Relaxed structures: Cc Cu2SnS3(010) on C2/c Y2SiO5(20-1)

3 cells of Cu2SnS3(010) on 2 of Y2SiO5(20-1), with [001] along [010]; the film is strained by +1.1% and −4.4% in the plane and +1.4% along its normal. The learned potential PET-MAD placed the film on the substrate, for up to three pairs of terminations. DFT then relaxed up to 6 Å on each side of the interface, with the rest of the substrate held and the rest of the film rigid, and the same atoms of each slab alone.

The interface (48 Cu, 120 O, 72 S, 24 Si, 24 Sn and 48 Y atoms), relaxed in r2SCAN+rVV10:
336
Lattice="6.704 0 0 0 17.875 0 0 0 57.6" pbc="T T F"
O 3.131 0.918 7.033
O 6.483 9.856 7.033
O 0.349 5.807 7.585
O 3.701 14.744 7.585
Y 4.958 5.235 7.971
O 4.934 7.508 7.989
Y 1.606 14.172 7.971
O 1.582 16.445 7.989
O 3.585 3.387 8.066
O 0.233 12.325 8.066
Si 2.755 1.951 8.185
Y 0.362 7.988 8.161
Si 6.107 10.889 8.185
Y 3.714 16.925 8.161
O 2.525 8.719 8.408
O 5.877 17.656 8.408
O 1.224 2.347 8.657
O 4.576 11.284 8.657
O 3.182 6.132 9.003
Si 3.66 7.705 8.981
O 6.534 15.07 9.003
Si 0.308 16.643 8.981
Y 5.622 1.935 9.052
Y 1.448 4.76 9.14
Y 2.27 10.873 9.052
Y 4.8 13.697 9.14
O 3.427 1.187 9.516
O 5.942 4.146 9.521
O 0.075 10.125 9.516
O 2.59 13.084 9.521
O 0.807 6.858 10.137
O 4.159 15.795 10.137
O 4.192 8.215 10.424
O 0.84 17.152 10.424
O 6.092 1.834 11.086
O 2.74 10.772 11.086
Y 1.714 1.258 11.23
Y 5.066 10.195 11.23
O 1.453 3.858 11.41
O 4.805 12.796 11.41
Si 0.591 7.222 11.69
Si 3.943 16.159 11.69
Y 5.89 4.036 11.756
Y 2.538 12.974 11.756
O 3.839 4.965 11.857
O 0.487 13.903 11.857
O 6.633 8.68 11.966
O 3.281 17.618 11.966
O 3.361 2.421 12.313
O 6.266 6.15 12.344
O 0.009 11.358 12.313
O 2.914 15.087 12.344
Si 2.741 3.924 12.447
Y 4.201 7.116 12.432
Si 6.093 12.862 12.447
Y 0.849 16.053 12.432
O 1.938 7.293 12.642
O 5.29 16.231 12.642
Y 5.062 0.92 12.834
Y 1.71 9.857 12.834
O 0.649 0.375 13.042
O 4.001 9.313 13.042
O 5.722 2.968 13.707
O 2.37 11.906 13.707
O 2.37 4.363 13.954
O 5.722 13.301 13.954
O 4.001 6.956 14.619
O 0.649 15.894 14.619
Y 1.71 6.412 14.827
Y 5.062 15.349 14.827
O 5.29 0.038 15.019
O 1.938 8.976 15.019
Y 0.849 0.216 15.229
Si 6.093 3.407 15.215
Y 4.201 9.153 15.229
Si 2.741 12.345 15.215
O 2.914 1.182 15.318
O 0.009 4.911 15.348
O 6.266 10.119 15.318
O 3.361 13.848 15.348
O 0.438 2.356 15.883
O 6.695 7.564 15.853
O 3.79 11.293 15.883
O 3.344 16.502 15.853
Si 3.963 0.131 15.986
Y 2.503 3.322 15.971
Si 0.611 9.068 15.986
Y 5.855 12.259 15.971
O 4.766 3.5 16.181
O 1.414 12.437 16.181
Y 4.994 6.064 16.373
Y 1.642 15.001 16.373
O 2.703 5.519 16.581
O 6.055 14.457 16.581
O 4.334 8.112 17.246
O 0.982 17.049 17.246
O 4.334 0.57 17.494
O 0.982 9.507 17.494
O 2.703 3.162 18.159
O 6.055 12.1 18.159
Y 4.994 2.618 18.367
Y 1.642 11.555 18.367
O 4.766 5.182 18.559
O 1.414 14.119 18.559
Y 2.503 5.36 18.769
Si 3.963 8.551 18.754
Y 5.855 14.297 18.769
Si 0.611 17.488 18.754
O 6.695 1.117 18.887
O 0.438 6.325 18.857
O 3.344 10.054 18.887
O 3.79 15.263 18.857
O 0.009 3.771 19.392
O 2.914 7.5 19.422
O 3.361 12.708 19.392
O 6.266 16.437 19.422
Si 6.093 5.274 19.525
Y 0.849 8.466 19.51
Si 2.741 14.212 19.525
Y 4.201 17.403 19.51
O 5.29 8.643 19.721
O 1.938 17.581 19.721
Y 1.71 2.27 19.913
Y 5.062 11.207 19.913
O 4.001 1.725 20.121
O 0.649 10.663 20.121
O 2.37 4.318 20.785
O 5.722 13.255 20.785
O 5.722 5.713 21.033
O 2.37 14.651 21.033
O 0.649 8.306 21.698
O 4.001 17.244 21.698
Y 5.062 7.761 21.906
Y 1.71 16.699 21.906
O 1.938 1.388 22.098
O 5.29 10.326 22.098
Y 4.212 1.538 22.3
Si 2.703 4.764 22.286
Y 0.857 10.528 22.284
Si 6.157 13.7 22.294
O 6.26 2.588 22.383
O 3.374 6.243 22.437
O 2.952 11.429 22.387
O 0 15.229 22.367
O 6.606 0.033 22.701
O 0.582 12.691 22.886
Si 0.573 1.48 23.016
O 3.69 3.68 23
Y 5.753 4.686 23.021
Y 2.655 13.568 23.032
O 3.396 8.896 23.075
Si 3.998 10.415 23.114
O 1.334 4.91 23.171
Y 1.601 7.402 23.448
O 4.905 13.726 23.376
Y 5.099 16.39 23.494
O 5.989 6.887 23.694
O 2.784 15.738 23.651
O 0.805 9.447 24.202
O 4.312 0.49 24.292
O 0.874 1.818 24.563
O 4.316 10.916 24.62
Y 1.635 3.872 25.237
O 6.038 4.512 25.153
O 2.83 13.425 25.349
O 0.309 16.664 25.258
O 1.375 6.466 25.566
Si 0.493 9.903 25.717
Y 4.981 12.949 25.666
Y 2.426 15.666 25.734
Si 3.885 0.932 25.791
Y 5.793 6.649 25.832
O 3.214 2.408 25.898
O 6.613 11.446 25.898
O 4.78 15.393 25.876
O 3.514 5.024 26.027
O 3.694 7.526 26.218
O 6.144 8.844 26.344
O 2.751 17.766 26.305
O 0.425 14.337 26.416
Si 6.287 15.759 26.4
Y 4.04 9.66 26.507
O 1.914 10.107 26.456
Si 2.669 6.315 26.568
Y 0.743 0.931 26.708
O 5.251 1.193 26.659
Y 5.041 3.479 26.775
Y 1.679 12.346 26.905
O 0.589 3.248 27.042
O 3.881 11.717 27.485
O 6.561 16.7 27.718
O 2.11 5.951 28.024
S 5.582 5.333 28.818
Sn 1.192 4.404 29
S 3.608 8.547 29.118
S 5.562 13.947 29.14
S 3.372 16.968 29.107
S 1.449 1.956 29.35
S 1.179 11.311 29.381
Sn 3.561 10.946 29.491
Sn 5.61 16.306 29.526
Cu 5.41 7.387 29.7
Cu 3.446 1.164 29.859
Cu 0.856 13.454 29.902
Cu 2.517 7.522 30.913
S 4.849 2.412 30.995
Cu 4.553 4.719 30.991
S 0.307 8.265 30.992
S 2.345 5.256 31.062
S 2.474 14.334 31.113
Cu 0.227 1.554 31.215
Cu 4.615 13.568 31.196
Cu 2.476 16.625 31.158
Cu 0.169 10.507 31.262
S 0.245 17.163 31.299
S 4.795 11.321 31.479
S 3.497 8.259 32.938
Sn 3.647 1.613 32.953
S 1.283 2.419 33.027
Cu 1.294 4.715 33.022
S 5.707 5.111 32.986
Sn 5.881 7.478 32.971
Sn 1.357 13.439 33.038
S 5.733 14.346 33.042
S 1.31 11.062 33.132
Cu 5.719 16.633 33.128
S 3.507 17.108 33.104
Cu 3.506 10.526 33.156
Cu 4.632 4.684 35.005
S 2.394 5.137 35.035
Cu 0.163 10.643 35.005
S 4.629 11.095 35.035
Cu 2.397 16.601 35.005
S 0.159 17.054 35.035
Sn 0.27 1.547 35.136
S 4.613 2.396 35.112
Sn 2.505 7.505 35.136
S 0.143 8.355 35.112
Sn 4.74 13.464 35.136
S 2.378 14.313 35.112
S 5.847 5.321 36.819
S 1.378 11.28 36.819
S 3.613 17.238 36.819
Cu 3.526 1.618 36.971
Cu 1.293 4.601 36.954
Cu 5.761 7.577 36.971
Cu 3.527 10.559 36.954
Cu 1.292 13.535 36.971
Cu 5.762 16.517 36.954
S 1.38 2.345 37.105
S 3.615 8.303 37.105
S 5.849 14.261 37.105
Sn 4.739 4.524 38.789
S 2.378 5.376 38.814
Sn 0.27 10.482 38.789
S 4.613 11.334 38.814
Sn 2.505 16.44 38.789
S 0.144 17.292 38.814
Cu 0.165 1.706 38.916
S 4.63 2.156 38.887
Cu 2.4 7.664 38.916
S 0.16 8.114 38.887
Cu 4.634 13.622 38.916
S 2.395 14.072 38.887
Cu 3.515 1.705 40.815
S 1.277 2.158 40.846
Cu 5.749 7.663 40.815
S 3.511 8.116 40.846
Cu 1.28 13.622 40.815
S 5.746 14.075 40.846
Sn 1.388 4.526 40.946
S 5.73 5.375 40.922
Sn 3.622 10.484 40.946
S 1.261 11.334 40.922
Sn 5.857 16.443 40.946
S 3.495 17.292 40.922
S 4.73 2.342 42.629
S 0.261 8.3 42.629
S 2.495 14.259 42.629
Cu 0.175 1.621 42.764
Cu 4.644 4.597 42.781
Cu 2.41 7.58 42.764
Cu 0.174 10.556 42.781
Cu 4.645 13.538 42.764
Cu 2.409 16.514 42.781
S 2.497 5.324 42.915
S 4.732 11.282 42.915
S 0.263 17.24 42.915
Sn 3.622 1.545 44.599
S 1.261 2.396 44.624
Sn 5.857 7.503 44.599
S 3.495 8.355 44.624
Sn 1.387 13.461 44.599
S 5.73 14.313 44.624
Cu 1.282 4.685 44.726
S 5.747 5.135 44.697
Cu 3.517 10.643 44.726
S 1.278 11.093 44.697
Cu 5.752 16.601 44.726
S 3.512 17.051 44.697
Cu 4.634 4.688 46.636
S 2.397 5.14 46.637
Cu 0.164 10.646 46.636
S 4.632 11.098 46.637
Cu 2.399 16.605 46.636
S 0.163 17.056 46.637
S 4.603 2.389 46.719
S 0.134 8.347 46.719
S 2.369 14.305 46.719
Sn 0.263 1.552 46.752
Sn 2.498 7.51 46.752
Sn 4.732 13.469 46.752
S 5.849 5.313 48.418
S 1.38 11.271 48.418
S 3.614 17.23 48.418
Cu 1.321 4.675 48.639
Cu 3.556 10.633 48.639
Cu 5.79 16.591 48.639
Cu 3.554 1.595 48.653
S 1.395 2.385 48.687
Cu 5.789 7.553 48.653
S 3.63 8.344 48.687
Cu 1.32 13.511 48.653
S 5.864 14.302 48.687
Cu 6.533 1.398 49.926
Cu 2.064 7.356 49.926
Cu 4.298 13.315 49.926
Sn 4.585 4.582 50.42
Sn 0.116 10.541 50.42
Sn 2.35 16.499 50.42
S 4.577 2.166 50.56
S 2.27 5.273 50.594
S 0.107 8.125 50.56
S 4.504 11.232 50.594
S 2.342 14.083 50.56
S 0.035 17.19 50.594

The strained slab of Cc Cu2SnS3(010) alone (48 Cu, 72 S and 24 Sn atoms), relaxed in r2SCAN+rVV10:
144
Lattice="6.704 0 0 0 17.875 0 0 0 34.56" pbc="T T F"
S 1.301 2.04 6.548
S 5.598 5.218 6.496
S 3.515 8.042 6.513
S 1.13 11.242 6.512
S 5.674 14.041 6.606
Sn 5.756 16.493 6.609
S 3.356 17.038 6.601
Sn 0.954 4.281 7.191
Sn 3.182 10.286 7.185
Cu 3.227 1.235 7.274
Cu 5.438 7.268 7.259
Cu 0.929 13.301 7.274
Cu 0.201 1.564 8.483
S 4.735 2.329 8.487
Cu 4.683 4.628 8.51
Cu 2.436 7.574 8.461
S 0.26 8.302 8.49
Cu 0.231 10.6 8.511
Cu 4.635 13.504 8.507
S 2.5 14.282 8.496
Cu 2.36 16.574 8.572
S 2.485 5.293 8.741
S 4.729 11.245 8.748
S 0.185 17.177 8.74
Sn 3.607 1.499 10.44
Sn 5.846 7.462 10.443
Sn 1.359 13.438 10.433
S 1.251 2.333 10.461
S 5.719 5.089 10.53
S 3.485 8.285 10.451
S 1.257 11.057 10.538
S 5.698 14.248 10.455
S 3.493 17.004 10.544
Cu 1.257 4.631 10.552
Cu 3.495 10.585 10.551
Cu 5.722 16.54 10.561
Cu 4.611 4.635 12.462
S 2.373 5.088 12.493
Cu 0.142 10.594 12.462
S 4.608 11.046 12.493
Cu 2.376 16.552 12.462
S 0.139 17.005 12.493
Sn 0.249 1.498 12.593
S 4.592 2.347 12.569
Sn 2.484 7.456 12.593
S 0.122 8.306 12.569
Sn 4.719 13.415 12.593
S 2.357 14.264 12.569
S 5.826 5.272 14.276
S 1.357 11.231 14.276
S 3.592 17.189 14.276
Cu 3.505 1.569 14.428
Cu 1.272 4.552 14.411
Cu 5.74 7.528 14.428
Cu 3.506 10.51 14.411
Cu 1.271 13.486 14.428
Cu 5.741 16.468 14.411
S 1.359 2.296 14.562
S 3.594 8.254 14.562
S 5.828 14.212 14.562
Sn 4.718 4.475 16.246
Sn 0.249 10.433 16.246
Sn 2.484 16.391 16.246
S 4.609 2.107 16.344
S 2.357 5.327 16.271
S 0.139 8.065 16.344
S 4.592 11.285 16.271
S 2.374 14.023 16.344
S 0.123 17.243 16.271
Cu 0.144 1.657 16.373
Cu 2.379 7.615 16.373
Cu 4.613 13.573 16.373
Cu 3.494 1.656 18.272
S 1.256 2.109 18.303
Cu 5.728 7.614 18.272
S 3.49 8.067 18.303
Cu 1.259 13.573 18.272
S 5.725 14.025 18.303
Sn 1.367 4.477 18.403
S 5.709 5.326 18.379
Sn 3.601 10.435 18.403
S 1.24 11.285 18.379
Sn 5.836 16.394 18.403
S 3.474 17.243 18.379
S 4.709 2.293 20.086
S 0.24 8.252 20.086
S 2.474 14.21 20.086
Cu 0.154 1.573 20.221
Cu 4.623 4.548 20.238
Cu 2.389 7.531 20.221
Cu 0.153 10.507 20.238
Cu 4.624 13.489 20.221
Cu 2.388 16.465 20.238
S 2.476 5.275 20.372
S 4.711 11.233 20.372
S 0.242 17.191 20.372
Sn 3.601 1.496 22.056
S 1.24 2.347 22.081
Sn 5.836 7.454 22.056
S 3.475 8.306 22.081
Sn 1.366 13.412 22.056
S 5.709 14.264 22.081
Cu 1.261 4.636 22.183
S 5.726 5.086 22.154
Cu 3.496 10.594 22.183
S 1.257 11.044 22.154
Cu 5.731 16.552 22.183
S 3.491 17.002 22.154
Cu 4.613 4.639 24.093
S 2.377 5.091 24.095
Cu 0.143 10.597 24.093
S 4.611 11.049 24.095
Cu 2.378 16.555 24.093
S 0.142 17.007 24.095
Sn 0.242 1.503 24.209
S 4.582 2.34 24.176
Sn 2.477 7.461 24.209
S 0.113 8.298 24.176
Sn 4.711 13.419 24.209
S 2.348 14.256 24.176
S 5.828 5.264 25.875
S 1.359 11.222 25.875
S 3.593 17.181 25.875
Cu 3.533 1.546 26.11
S 1.374 2.336 26.144
Cu 1.3 4.625 26.096
Cu 5.768 7.504 26.11
S 3.609 8.294 26.144
Cu 3.535 10.584 26.096
Cu 1.299 13.462 26.11
S 5.844 14.253 26.144
Cu 5.769 16.542 26.096
Cu 6.512 1.349 27.383
Cu 2.043 7.307 27.383
Cu 4.277 13.265 27.383
Sn 4.564 4.533 27.877
Sn 0.095 10.492 27.877
Sn 2.33 16.45 27.877
S 4.556 2.117 28.017
S 0.086 8.076 28.017
S 2.321 14.034 28.017
S 2.249 5.224 28.051
S 4.483 11.182 28.051
S 0.014 17.141 28.051

The interface (48 Cu, 120 O, 72 S, 24 Si, 24 Sn and 48 Y atoms), relaxed in r2SCAN+rVV10:
336
Lattice="6.704 0 0 0 17.875 0 0 0 60.48" pbc="T T F"
O 3.131 0.918 7.636
O 6.483 9.856 7.636
O 0.349 5.807 8.188
O 3.701 14.744 8.188
Y 4.958 5.235 8.575
O 4.934 7.508 8.593
Y 1.606 14.172 8.575
O 1.582 16.445 8.593
O 3.585 3.387 8.67
O 0.233 12.325 8.67
Si 2.755 1.951 8.788
Y 0.362 7.988 8.764
Si 6.107 10.889 8.788
Y 3.714 16.925 8.764
O 2.525 8.719 9.012
O 5.877 17.656 9.012
O 1.224 2.347 9.261
O 4.576 11.284 9.261
O 3.182 6.132 9.607
Si 3.66 7.705 9.584
O 6.534 15.07 9.607
Si 0.308 16.643 9.584
Y 5.622 1.935 9.655
Y 1.448 4.76 9.743
Y 2.27 10.873 9.655
Y 4.8 13.697 9.743
O 3.427 1.187 10.119
O 5.942 4.146 10.124
O 0.075 10.125 10.119
O 2.59 13.084 10.124
O 0.807 6.858 10.741
O 4.159 15.795 10.741
O 4.192 8.215 11.027
O 0.84 17.152 11.027
O 6.092 1.834 11.69
O 2.74 10.772 11.69
Y 1.714 1.258 11.834
Y 5.066 10.195 11.834
O 1.453 3.858 12.014
O 4.805 12.796 12.014
Si 0.591 7.222 12.294
Si 3.943 16.159 12.294
Y 5.89 4.036 12.36
Y 2.538 12.974 12.36
O 3.839 4.965 12.461
O 0.487 13.903 12.461
O 6.633 8.68 12.57
O 3.281 17.618 12.57
O 3.361 2.421 12.917
O 6.266 6.15 12.947
O 0.009 11.358 12.917
O 2.914 15.087 12.947
Y 4.201 7.116 13.035
Y 0.849 16.053 13.035
Si 2.741 3.924 13.05
Si 6.093 12.862 13.05
O 1.938 7.293 13.245
O 5.29 16.231 13.245
Y 5.062 0.92 13.438
Y 1.71 9.857 13.438
O 0.649 0.375 13.646
O 4.001 9.313 13.646
O 5.722 2.968 14.31
O 2.37 11.906 14.31
O 2.37 4.363 14.558
O 5.722 13.301 14.558
O 4.001 6.956 15.223
O 0.649 15.894 15.223
Y 1.71 6.412 15.431
Y 5.062 15.349 15.431
O 5.29 0.038 15.623
O 1.938 8.976 15.623
Y 0.849 0.216 15.833
Si 6.093 3.407 15.818
Y 4.201 9.153 15.833
Si 2.741 12.345 15.818
O 2.914 1.182 15.921
O 6.266 10.119 15.921
O 0.009 4.911 15.952
O 3.361 13.848 15.952
O 0.438 2.356 16.486
O 6.695 7.564 16.456
O 3.79 11.293 16.486
O 3.344 16.502 16.456
Si 3.963 0.131 16.59
Y 2.503 3.322 16.575
Si 0.611 9.068 16.59
Y 5.855 12.259 16.575
O 4.766 3.5 16.785
O 1.414 12.437 16.785
Y 4.994 6.064 16.977
Y 1.642 15.001 16.977
O 2.703 5.519 17.185
O 6.055 14.457 17.185
O 4.334 8.112 17.85
O 0.982 17.049 17.85
O 4.334 0.57 18.097
O 0.982 9.507 18.097
O 2.703 3.162 18.762
O 6.055 12.1 18.762
Y 4.994 2.618 18.97
Y 1.642 11.555 18.97
O 4.766 5.182 19.162
O 1.414 14.119 19.162
Y 2.503 5.36 19.372
Si 3.963 8.551 19.357
Y 5.855 14.297 19.372
Si 0.611 17.488 19.357
O 6.695 1.117 19.491
O 0.438 6.325 19.46
O 3.344 10.054 19.491
O 3.79 15.263 19.46
O 0.009 3.771 19.995
O 2.914 7.5 20.026
O 3.361 12.708 19.995
O 6.266 16.437 20.026
Si 6.093 5.274 20.129
Y 0.849 8.466 20.114
Si 2.741 14.212 20.129
Y 4.201 17.403 20.114
O 5.29 8.643 20.324
O 1.938 17.581 20.324
Y 1.71 2.27 20.516
Y 5.062 11.207 20.516
O 4.001 1.725 20.724
O 0.649 10.663 20.724
O 2.37 4.318 21.389
O 5.722 13.255 21.389
O 5.722 5.713 21.637
O 2.37 14.651 21.637
O 0.649 8.306 22.301
O 4.001 17.244 22.301
Y 5.062 7.761 22.51
Y 1.71 16.699 22.51
O 1.938 1.388 22.702
O 5.29 10.326 22.702
Y 4.223 1.53 22.9
O 6.285 2.567 22.915
Si 2.75 4.748 22.894
Y 0.878 10.481 22.903
O 2.945 11.493 22.931
Si 6.124 13.666 22.906
O 3.364 6.253 23.034
O 0.03 15.177 23.024
O 6.608 0.023 23.342
O 3.267 8.957 23.416
O 3.821 3.694 23.503
O 0.521 12.632 23.502
Si 0.573 1.482 23.611
Y 5.851 4.654 23.576
Si 3.948 10.423 23.63
Y 2.564 13.583 23.608
O 1.429 4.828 23.881
O 4.832 13.719 23.933
Y 1.678 7.433 24.082
Y 5.085 16.348 24.081
O 6.085 6.867 24.214
O 2.769 15.761 24.241
O 4.232 0.419 24.901
O 0.882 9.462 24.975
O 0.773 1.857 25.175
O 4.205 10.799 25.182
O 5.92 4.556 25.785
O 2.689 13.466 25.888
O 0.335 16.639 25.886
Y 1.497 3.952 26.024
O 3.573 7.585 25.981
O 3.194 2.512 26.235
Y 4.866 12.884 26.217
Si 3.769 0.983 26.344
O 1.238 6.51 26.301
Y 5.712 6.758 26.288
Y 2.431 15.692 26.306
Si 0.378 9.97 26.436
O 4.818 15.378 26.365
O 6.635 11.558 26.456
Si 2.682 6.686 27.028
O 5.929 8.953 26.995
Si 6.267 15.762 27.049
O 2.679 17.835 27.003
O 3.282 5.176 27.065
Y 3.78 9.68 27.103
Y 0.538 0.809 27.187
O 5.087 1.25 27.264
O 0.489 14.423 27.266
Y 4.884 3.51 27.399
O 1.649 10.104 27.449
Y 1.726 12.431 27.543
O 3.778 11.728 27.713
O 0.424 3.04 27.751
O 6.369 16.805 28.298
O 2.751 7.553 28.395
S 5.957 5.592 28.93
S 2.732 2.589 29.243
S 4.311 14.334 29.176
Cu 1.057 4.12 29.28
Cu 4.954 16.457 29.548
Cu 5.033 7.16 30.015
Sn 1.356 7.881 30.016
S 6.252 11.231 30.804
Sn 5.682 13.536 30.916
S 1.344 14.422 30.875
S 1.733 5.494 30.977
S 6.103 2.592 31.058
S 3.81 8.557 31.103
S 3.738 17.266 31.096
Sn 3.773 1.795 31.172
Cu 6.215 4.999 31.241
Cu 1.715 16.506 31.514
Cu 4.264 10.732 31.603
Cu 2.656 4.94 32.937
Cu 0.381 10.682 32.867
S 4.895 5.368 33.025
S 0.539 8.429 33.025
S 2.641 11.274 32.996
Sn 2.439 13.659 33.009
Cu 4.833 16.666 32.989
Sn 0.364 1.748 33.135
S 4.838 14.403 33.104
S 0.335 17.235 33.063
S 2.666 2.661 33.208
Sn 4.947 7.78 33.151
S 1.432 5.504 34.794
S 5.94 11.428 34.753
S 3.664 17.406 34.8
Cu 3.76 1.781 34.944
Cu 5.994 4.763 34.928
Cu 1.525 7.739 34.944
Cu 3.759 10.721 34.928
Cu 5.995 13.697 34.944
Cu 1.524 16.68 34.928
S 5.906 2.507 35.079
S 3.672 8.465 35.079
S 1.437 14.424 35.079
Sn 2.547 4.686 36.762
S 4.908 5.538 36.788
Sn 0.312 10.645 36.762
S 2.673 11.496 36.788
Sn 4.782 16.603 36.762
S 0.439 17.455 36.788
Cu 0.417 1.868 36.889
S 2.657 2.318 36.861
Cu 4.887 7.826 36.889
S 0.422 8.276 36.861
Cu 2.652 13.784 36.889
S 4.891 14.235 36.861
Cu 3.772 1.867 38.789
S 6.009 2.32 38.819
Cu 1.537 7.826 38.789
S 3.775 8.279 38.819
Cu 6.006 13.784 38.789
S 1.54 14.237 38.819
Sn 5.899 4.688 38.919
S 1.556 5.538 38.896
Sn 3.664 10.647 38.919
S 6.026 11.496 38.896
Sn 1.429 16.605 38.919
S 3.791 17.454 38.896
S 2.556 2.505 40.602
S 0.322 8.463 40.602
S 4.791 14.421 40.602
Cu 0.407 1.784 40.738
Cu 4.876 7.742 40.738
Cu 2.642 13.701 40.738
Cu 2.643 4.76 40.754
Cu 0.408 10.718 40.754
Cu 4.877 16.677 40.754
S 4.789 5.486 40.889
S 2.554 11.444 40.889
S 0.32 17.403 40.889
Sn 3.664 1.707 42.572
S 6.025 2.559 42.597
Sn 1.43 7.665 42.572
S 3.791 8.517 42.597
Sn 5.899 13.624 42.572
S 1.556 14.476 42.597
Cu 6.004 4.847 42.699
S 1.539 5.297 42.671
Cu 3.769 10.805 42.699
S 6.009 11.256 42.671
Cu 1.535 16.764 42.699
S 3.774 17.214 42.671
Cu 2.654 4.847 44.599
S 4.892 5.299 44.629
Cu 0.42 10.805 44.599
S 2.658 11.258 44.629
Cu 4.889 16.763 44.599
S 0.423 17.216 44.629
Sn 0.312 1.709 44.729
S 2.674 2.559 44.706
Sn 4.781 7.668 44.729
S 0.439 8.517 44.706
Sn 2.547 13.626 44.729
S 4.908 14.475 44.706
S 1.439 5.484 46.412
S 5.908 11.442 46.412
S 3.674 17.4 46.412
Cu 5.994 4.763 46.548
Cu 3.759 10.721 46.548
Cu 1.524 16.68 46.548
Cu 3.76 1.781 46.564
Cu 1.525 7.739 46.564
Cu 5.995 13.697 46.564
S 5.906 2.507 46.699
S 3.672 8.465 46.699
S 1.437 14.424 46.699
S 2.551 2.333 48.396
Sn 2.575 4.719 48.396
S 0.316 8.292 48.396
Sn 0.34 10.678 48.396
S 4.786 14.25 48.396
Sn 4.809 16.636 48.396
Cu 0.355 1.778 48.487
S 4.957 5.472 48.472
Cu 4.824 7.736 48.487
S 2.722 11.43 48.472
Cu 2.589 13.694 48.487
S 0.488 17.389 48.472
Cu 3.952 1.583 49.878
Cu 1.718 7.541 49.878
Cu 6.187 13.499 49.878
S 5.941 2.413 50.358
S 3.706 8.371 50.358
S 1.471 14.33 50.358
S 1.69 5.438 50.581
S 6.16 11.397 50.581
S 3.925 17.355 50.581
Sn 6.002 4.806 50.725
Sn 3.767 10.765 50.725
Sn 1.533 16.723 50.725
Cu 0.11 1.165 51.825
Cu 4.579 7.123 51.825
Cu 2.345 13.082 51.825
S 5.331 5.474 52.874
S 3.097 11.432 52.874
S 0.862 17.39 52.874

The strained slab of Cc Cu2SnS3(010) alone (48 Cu, 72 S and 24 Sn atoms), relaxed in r2SCAN+rVV10:
144
Lattice="6.704 0 0 0 17.875 0 0 0 38.4" pbc="T T F"
S 5.305 14.483 7.124
S 2.664 2.815 7.227
S 6.173 5.522 7.298
Cu 1.359 4.476 7.772
Cu 4.605 16.174 8.139
Cu 5.198 7.089 8.355
Sn 1.118 7.911 8.89
Sn 3.639 2.016 9.182
Sn 6.03 13.638 9.185
S 6.049 2.609 9.345
S 6.198 11.27 9.295
S 1.698 14.452 9.345
S 3.889 8.487 9.384
Cu 6.155 4.964 9.534
S 3.667 17.478 9.505
S 1.678 5.588 9.67
Cu 4.234 10.647 10.019
Cu 1.738 16.558 10.023
Cu 0.384 10.763 11.306
Cu 4.812 16.725 11.314
Sn 0.307 1.788 11.425
S 4.942 5.346 11.41
S 0.521 8.494 11.448
S 2.652 11.262 11.414
S 4.994 14.453 11.399
S 2.687 2.56 11.457
Cu 2.749 4.84 11.479
Sn 4.903 7.755 11.486
Sn 2.632 13.656 11.459
S 0.312 17.274 11.495
S 1.466 5.533 13.204
S 5.964 11.472 13.163
S 3.702 17.428 13.181
Cu 3.815 1.806 13.318
Cu 6.049 4.789 13.302
Cu 1.581 7.765 13.318
Cu 3.815 10.747 13.302
Cu 6.05 13.723 13.318
Cu 1.58 16.706 13.302
S 5.962 2.533 13.453
S 3.727 8.491 13.453
S 1.492 14.45 13.453
Sn 2.603 4.712 15.136
Sn 0.368 10.67 15.136
Sn 4.837 16.629 15.136
S 2.712 2.344 15.235
S 4.964 5.564 15.161
S 0.478 8.302 15.235
S 2.729 11.522 15.161
S 4.947 14.261 15.235
S 0.494 17.48 15.161
Cu 0.473 1.894 15.263
Cu 4.942 7.852 15.263
Cu 2.708 13.81 15.263
Cu 3.827 1.893 17.163
S 6.065 2.346 17.193
Cu 1.593 7.852 17.163
S 3.83 8.305 17.193
Cu 6.062 13.81 17.163
S 1.596 14.263 17.193
Sn 5.954 4.714 17.293
S 1.612 5.564 17.27
Sn 3.72 10.673 17.293
S 6.081 11.522 17.27
Sn 1.485 16.631 17.293
S 3.846 17.48 17.27
S 2.612 2.53 18.976
S 0.377 8.489 18.976
S 4.847 14.447 18.976
Cu 0.463 1.81 19.111
Cu 2.698 4.786 19.128
Cu 4.932 7.768 19.111
Cu 0.464 10.744 19.128
Cu 2.697 13.726 19.111
Cu 4.933 16.702 19.128
S 4.845 5.512 19.263
S 2.61 11.47 19.263
S 0.375 17.429 19.263
Sn 3.72 1.733 20.946
Sn 1.485 7.691 20.946
Sn 5.955 13.649 20.946
S 6.081 2.585 20.971
S 1.595 5.323 21.045
S 3.846 8.543 20.971
S 6.064 11.281 21.045
S 1.612 14.501 20.971
S 3.83 17.24 21.045
Cu 6.06 4.873 21.073
Cu 3.825 10.831 21.073
Cu 1.59 16.79 21.073
Cu 2.71 4.873 22.973
S 4.948 5.325 23.003
Cu 0.475 10.831 22.973
S 2.713 11.284 23.003
Cu 4.944 16.789 22.973
S 0.478 17.242 23.003
Sn 0.368 1.735 23.103
S 2.729 2.585 23.08
Sn 4.837 7.693 23.103
S 0.494 8.543 23.08
Sn 2.602 13.652 23.103
S 4.964 14.501 23.08
S 1.494 5.51 24.786
S 5.964 11.468 24.786
S 3.729 17.426 24.786
Cu 3.815 1.806 24.938
Cu 6.049 4.789 24.921
Cu 1.581 7.765 24.938
Cu 3.815 10.747 24.921
Cu 6.05 13.723 24.938
Cu 1.58 16.706 24.921
S 5.962 2.533 25.073
S 3.727 8.491 25.073
S 1.492 14.45 25.073
S 2.606 2.359 26.77
Sn 2.63 4.745 26.77
S 5.012 5.498 26.846
S 0.372 8.318 26.77
Sn 0.396 10.704 26.77
S 2.778 11.456 26.846
S 4.841 14.276 26.77
Sn 4.865 16.662 26.77
S 0.543 17.415 26.846
Cu 0.41 1.804 26.861
Cu 4.88 7.762 26.861
Cu 2.645 13.72 26.861
Cu 4.008 1.608 28.252
Cu 1.773 7.567 28.252
Cu 6.243 13.525 28.252
S 5.996 2.439 28.732
S 3.761 8.397 28.732
S 1.527 14.356 28.732
S 1.746 5.464 28.955
S 6.215 11.423 28.955
S 3.98 17.381 28.955
Sn 6.058 4.832 29.099
Sn 3.823 10.791 29.099
Sn 1.588 16.749 29.099
Cu 0.165 1.191 30.199
Cu 4.635 7.149 30.199
Cu 2.4 13.108 30.199
S 5.387 5.5 31.248
S 3.152 11.458 31.248
S 0.917 17.416 31.248
